Relaxed structures: Pm-3m CoAl(100) on P42/mnm MgF2(110)

5 cells of CoAl(100) on 2 of MgF2(110), with [02-1] along [001]; the film is strained by +3.0% and −3.9% in the plane and +0.6% along its normal. The learned potential PET-MAD placed the film on the substrate, for up to three pairs of terminations. DFT then relaxed up to 6 Å on each side of the interface, with the rest of the substrate held and the rest of the film rigid, and the same atoms of each slab alone.

The interface (25 Al, 25 Co, 48 F and 24 Mg atoms), relaxed in r2SCAN+rVV10:
122
Lattice="6.0533 0 0 0 6.4861 0 0 0 46.08" pbc="T T F"
F 3.024 0.006 6.554
F 6.051 0.006 6.554
Mg 1.512 0.001 7.705
Mg 4.538 0.001 7.705
F 1.515 4.469 7.741
F 4.542 4.469 7.741
F 1.515 2.018 7.753
F 4.542 2.018 7.753
Mg 0.002 3.244 7.96
Mg 3.028 3.244 7.96
F 3.025 6.482 9.111
F 6.051 6.482 9.111
F 0 3.248 9.867
F 3.027 3.248 9.867
Mg 0 0 11.084
Mg 3.027 0 11.084
F 1.514 1.288 11.117
F 4.54 1.288 11.117
F 1.514 5.201 11.122
F 4.541 5.201 11.122
Mg 1.513 3.245 11.164
Mg 4.54 3.245 11.164
F 0 3.243 12.415
F 3.027 3.243 12.415
F 0 0 13.098
F 3.027 0 13.098
Mg 1.513 0 14.378
Mg 4.54 0 14.378
F 1.513 1.963 14.378
F 4.54 1.963 14.378
Mg 0 3.243 14.378
Mg 3.027 3.243 14.378
F 1.513 4.523 14.378
F 4.54 4.523 14.378
F 0 0 15.658
F 3.027 0 15.658
F 0 3.243 16.341
F 3.027 3.243 16.341
Mg 0 0 17.621
Mg 3.027 0 17.621
F 1.513 1.28 17.621
F 4.54 1.28 17.621
Mg 1.513 3.243 17.621
Mg 4.54 3.243 17.621
F 1.513 5.206 17.621
F 4.54 5.206 17.621
F 0 3.243 18.901
F 3.027 3.243 18.901
F 0 0 19.584
F 3.027 0 19.584
Mg 3.025 3.24 20.846
Mg 6.051 3.239 20.842
F 1.513 1.956 20.869
F 4.536 1.958 20.86
F 1.512 4.52 20.86
F 4.537 4.523 20.863
Mg 1.513 6.479 20.898
Mg 4.537 6.484 20.895
F 3.026 6.471 22.201
F 6.047 6.477 22.198
F 3.024 3.243 22.801
F 6.044 3.242 22.785
F 4.518 1.267 24.11
Mg 1.51 3.234 24.056
Mg 4.529 3.232 24.065
F 1.515 5.199 24.107
F 1.512 1.261 24.187
F 4.537 5.205 24.22
Mg 3.02 6.472 24.236
Mg 6.048 6.481 24.214
F 6.049 3.209 25.247
F 3.013 3.236 25.342
Co 1.224 0.6 27.035
Co 4.856 5.706 27.035
Co 3.548 1.935 27.087
Co 2.533 4.343 27.092
Co 0.009 3.151 27.151
Al 5.428 1.179 28.325
Al 0.65 5.118 28.324
Al 3.038 6.388 28.312
Al 1.798 2.489 28.451
Al 4.278 3.803 28.453
Co 1.217 0.542 29.84
Co 3.644 1.832 29.839
Co 2.43 4.46 29.837
Co 4.858 5.751 29.837
Co 0.011 3.144 29.853
Al 5.461 1.199 31.233
Al 1.829 2.495 31.24
Al 4.245 3.796 31.24
Al 0.613 5.091 31.232
Al 3.037 6.388 31.229
Co 1.22 0.55 32.664
Co 3.642 1.848 32.664
Co 0.01 3.145 32.664
Co 2.431 4.442 32.664
Co 4.853 5.739 32.664
Al 5.458 1.199 34.08
Al 1.826 2.496 34.08
Al 4.247 3.793 34.08
Al 0.615 5.091 34.08
Al 3.036 6.388 34.08
Co 1.221 0.55 35.486
Co 3.642 1.848 35.486
Co 0.01 3.145 35.486
Co 2.432 4.442 35.486
Co 4.853 5.739 35.486
Al 5.457 1.199 36.887
Al 1.825 2.496 36.887
Al 4.246 3.793 36.887
Al 0.614 5.091 36.887
Al 3.035 6.388 36.887
Co 1.219 0.55 38.343
Co 3.64 1.847 38.343
Co 0.008 3.144 38.343
Co 2.43 4.441 38.343
Co 4.851 5.738 38.343
Al 5.455 1.199 39.682
Al 1.823 2.497 39.682
Al 4.244 3.794 39.682
Al 0.612 5.091 39.682
Al 3.034 6.388 39.682

The strained slab of Pm-3m CoAl(100) alone (25 Al and 25 Co atoms), relaxed in r2SCAN+rVV10:
50
Lattice="6.0533 0 0 0 6.4861 0 0 0 25.6" pbc="T T F"
Co 1.192 0.52 6.51
Co 3.618 1.82 6.51
Co 6.032 3.113 6.51
Co 2.405 4.413 6.51
Co 4.825 5.709 6.509
Al 5.431 1.169 7.795
Al 1.798 2.466 7.791
Al 4.219 3.764 7.795
Al 0.588 5.06 7.792
Al 3.009 6.359 7.792
Co 1.194 0.52 9.259
Co 3.614 1.818 9.259
Co 6.036 3.115 9.259
Co 2.404 4.413 9.259
Co 4.825 5.709 9.26
Al 5.43 1.169 10.653
Al 1.798 2.466 10.653
Al 4.22 3.764 10.653
Al 0.588 5.061 10.653
Al 3.009 6.358 10.653
Co 1.193 0.521 12.078
Co 3.615 1.818 12.078
Co 6.036 3.115 12.078
Co 2.404 4.412 12.078
Co 4.825 5.709 12.078
Al 5.431 1.169 13.495
Al 1.799 2.466 13.495
Al 4.22 3.764 13.495
Al 0.588 5.061 13.495
Al 3.009 6.358 13.495
Co 1.194 0.521 14.9
Co 3.615 1.818 14.9
Co 6.036 3.115 14.9
Co 2.405 4.412 14.9
Co 4.826 5.709 14.9
Al 5.429 1.169 16.302
Al 1.798 2.466 16.302
Al 4.219 3.764 16.302
Al 0.587 5.061 16.302
Al 3.008 6.358 16.302
Co 1.192 0.52 17.758
Co 3.613 1.817 17.758
Co 6.034 3.114 17.758
Co 2.402 4.411 17.758
Co 4.824 5.709 17.758
Al 5.428 1.17 19.097
Al 1.796 2.467 19.097
Al 4.217 3.764 19.097
Al 0.585 5.061 19.097
Al 3.006 6.359 19.097

The interface (25 Al, 25 Co, 48 F and 24 Mg atoms), relaxed in r2SCAN+rVV10:
122
Lattice="6.0533 0 0 0 6.4861 0 0 0 48" pbc="T T F"
F 3.024 0.006 7.367
F 6.051 0.006 7.367
Mg 1.512 0.001 8.518
Mg 4.538 0.001 8.518
F 1.515 2.018 8.565
F 4.542 2.018 8.565
F 1.515 4.469 8.554
F 4.542 4.469 8.554
Mg 0.002 3.244 8.773
Mg 3.028 3.244 8.773
F 3.025 6.482 9.924
F 6.051 6.482 9.924
F 0 3.248 10.68
F 3.027 3.248 10.68
Mg 0 0 11.896
Mg 3.027 0 11.896
F 1.514 1.288 11.929
F 4.54 1.288 11.929
F 1.514 5.201 11.935
F 4.541 5.201 11.935
Mg 1.513 3.245 11.977
Mg 4.54 3.245 11.977
F 0 3.243 13.227
F 3.027 3.243 13.227
F 0 0 13.911
F 3.027 0 13.911
Mg 1.513 0 15.191
Mg 4.54 0 15.191
F 1.513 1.963 15.191
F 4.54 1.963 15.191
Mg 0 3.243 15.191
Mg 3.027 3.243 15.191
F 1.513 4.523 15.191
F 4.54 4.523 15.191
F 0 0 16.47
F 3.027 0 16.47
F 0 3.243 17.154
F 3.027 3.243 17.154
Mg 0 0 18.434
Mg 3.027 0 18.434
F 1.513 1.28 18.434
F 4.54 1.28 18.434
Mg 1.513 3.243 18.434
Mg 4.54 3.243 18.434
F 1.513 5.206 18.434
F 4.54 5.206 18.434
F 0 3.243 19.713
F 3.027 3.243 19.713
F 0 0 20.397
F 3.027 0 20.397
Mg 1.514 0 21.714
Mg 4.541 0 21.685
F 1.515 1.969 21.703
F 4.54 1.964 21.667
Mg 3.034 3.244 21.673
Mg 6.047 3.243 21.673
F 1.513 4.519 21.705
F 4.542 4.523 21.669
F 6.03 0.008 22.983
F 3.052 6.475 22.983
F 3.077 3.242 23.652
F 6.007 3.249 23.652
F 1.532 1.304 24.782
Mg 1.516 3.245 24.825
F 1.499 5.185 24.779
Mg 0.026 0.009 24.99
F 4.527 1.288 24.975
Mg 4.543 3.245 24.963
F 4.558 5.202 24.972
Mg 3.005 6.48 24.99
F 0.1 2.998 26.234
F 2.935 3.491 26.234
Al 1.52 0.003 27.975
Al 0.268 2.626 28.099
Al 2.771 3.867 28.099
Al 3.893 1.205 28.163
Al 5.2 5.288 28.162
Co 5.768 0.699 29.509
Co 2.095 1.959 29.462
Co 4.546 3.246 29.458
Co 0.945 4.534 29.462
Co 3.326 5.794 29.509
Al 1.52 0.003 30.929
Al 3.934 1.293 30.942
Al 0.307 2.609 30.949
Al 2.733 3.884 30.949
Al 5.16 5.2 30.942
Co 5.76 0.654 32.373
Co 2.125 1.948 32.364
Co 4.547 3.247 32.358
Co 0.915 4.545 32.364
Co 3.333 5.839 32.373
Al 1.52 0.004 33.782
Al 3.942 1.301 33.782
Al 0.31 2.598 33.782
Al 2.731 3.895 33.782
Al 5.152 5.192 33.782
Co 5.758 0.652 35.199
Co 2.126 1.949 35.199
Co 4.547 3.247 35.199
Co 0.915 4.544 35.199
Co 3.336 5.841 35.199
Al 1.52 0.004 36.602
Al 3.941 1.301 36.602
Al 0.309 2.598 36.602
Al 2.73 3.896 36.602
Al 5.152 5.193 36.602
Co 5.757 0.653 37.993
Co 2.125 1.95 37.993
Co 4.546 3.247 37.993
Co 0.914 4.544 37.993
Co 3.336 5.841 37.993
Al 1.518 0.005 39.442
Al 3.94 1.302 39.442
Al 0.308 2.599 39.442
Al 2.729 3.896 39.442
Al 5.15 5.194 39.442
Co 5.756 0.653 40.718
Co 2.124 1.95 40.718
Co 4.545 3.247 40.718
Co 0.913 4.544 40.718
Co 3.335 5.842 40.718

The strained slab of Pm-3m CoAl(100) alone (25 Al and 25 Co atoms), relaxed in r2SCAN+rVV10:
50
Lattice="6.0533 0 0 0 6.4861 0 0 0 25.6" pbc="T T F"
Al 1.529 0.006 6.437
Al 3.951 1.303 6.437
Al 0.319 2.601 6.437
Al 2.74 3.898 6.437
Al 5.161 5.195 6.437
Co 5.767 0.655 7.8
Co 2.135 1.952 7.8
Co 4.556 3.249 7.8
Co 0.924 4.546 7.8
Co 3.345 5.844 7.8
Al 1.529 0.006 9.281
Al 3.951 1.303 9.281
Al 0.319 2.6 9.281
Al 2.74 3.898 9.281
Al 5.161 5.195 9.281
Co 5.767 0.655 10.717
Co 2.135 1.952 10.717
Co 4.556 3.249 10.717
Co 0.924 4.546 10.717
Co 3.345 5.844 10.717
Al 1.529 0.006 12.133
Al 3.951 1.303 12.133
Al 0.319 2.6 12.133
Al 2.74 3.898 12.133
Al 5.161 5.195 12.133
Co 5.767 0.655 13.55
Co 2.135 1.952 13.55
Co 4.556 3.249 13.55
Co 0.924 4.546 13.55
Co 3.345 5.844 13.55
Al 1.529 0.007 14.953
Al 3.95 1.304 14.953
Al 0.318 2.601 14.953
Al 2.739 3.898 14.953
Al 5.161 5.196 14.953
Co 5.766 0.655 16.344
Co 2.134 1.952 16.344
Co 4.555 3.25 16.344
Co 0.923 4.547 16.344
Co 3.345 5.844 16.344
Al 1.527 0.007 17.793
Al 3.949 1.304 17.793
Al 0.317 2.602 17.793
Al 2.738 3.899 17.793
Al 5.159 5.196 17.793
Co 5.765 0.655 19.068
Co 2.133 1.953 19.068
Co 4.554 3.25 19.068
Co 0.922 4.547 19.068
Co 3.344 5.844 19.068
